Relaxed crystal structures

Ce4ZrO10 (R-3m), relaxed in r2SCAN:
{"group": "R-3m", "cell": {"a": 3.806, "c": 46.314}, "sites": [["Ce", "6c", 0, 0, 0.201], ["Ce", "6c", 0, 0, 0.397], ["Zr", "3a", 0, 0, 0], ["O", "6c", 0, 0, 0.0461], ["O", "6c", 0, 0, 0.1496], ["O", "6c", 0, 0, 0.2525], ["O", "6c", 0, 0, 0.347], ["O", "6c", 0, 0, 0.4485]]}

ZrTa3O6 (R-3), relaxed in r2SCAN:
{"group": "R-3", "cell": {"a": 8.161, "c": 14.554}, "sites": [["Zr", "6c", 0, 0, 0.2775], ["Ta", "18f", 0.2085, 0.0225, 0.0772], ["O", "18f", 0.1841, 0.2058, 0.1726], ["O", "18f", 0.2529, 0.0876, 0.3368]]}

ZrW2O6 (P42/mnm), relaxed in r2SCAN:
{"group": "P4_2/mnm", "cell": {"a": 4.945, "c": 8.613}, "sites": [["Zr", "2a", 0, 0, 0], ["W", "4e", 0, 0, 0.3528], ["O", "4f", 0.2844, 0.2844, 0], ["O", "8j", 0.2888, 0.2888, 0.3225]]}

ZrTa2O6 (P42/mnm), relaxed in r2SCAN:
{"group": "P4_2/mnm", "cell": {"a": 4.933, "c": 8.973}, "sites": [["Zr", "2a", 0, 0, 0], ["Ta", "4e", 0, 0, 0.3451], ["O", "4f", 0.2897, 0.2897, 0], ["O", "8j", 0.2868, 0.2868, 0.3265]]}

Hf3ZrO8 (Pm), relaxed in r2SCAN:
{"group": "Pm", "cell": {"a": 5.55, "b": 3.325, "c": 6.476, "beta": 89.88}, "sites": [["Zr", "1a", 0.246, 0, 0.11], ["Hf", "1a", 0.7468, 0, 0.3918], ["Hf", "1b", 0.7503, 0.5, 0.8914], ["Hf", "1b", 0.2509, 0.5, 0.6086], ["O", "1a", 0.3605, 0, 0.4262], ["O", "1a", 0.8574, 0, 0.0756], ["O", "1b", 0.6392, 0.5, 0.5757], ["O", "1b", 0.1374, 0.5, 0.9222], ["O", "1b", 0.0224, 0.5, 0.3399], ["O", "1b", 0.5224, 0.5, 0.1603], ["O", "1a", 0.9767, 0, 0.6583], ["O", "1a", 0.4777, 0, 0.84]]}

Hf4ZrO10 (R-3m), relaxed in r2SCAN:
{"group": "R-3m", "cell": {"a": 3.581, "c": 43.863}, "sites": [["Hf", "6c", 0, 0, 0.1999], ["Hf", "6c", 0, 0, 0.4003], ["Zr", "3a", 0, 0, 0], ["O", "6c", 0, 0, 0.0504], ["O", "6c", 0, 0, 0.15], ["O", "6c", 0, 0, 0.2498], ["O", "6c", 0, 0, 0.3503], ["O", "6c", 0, 0, 0.4501]]}
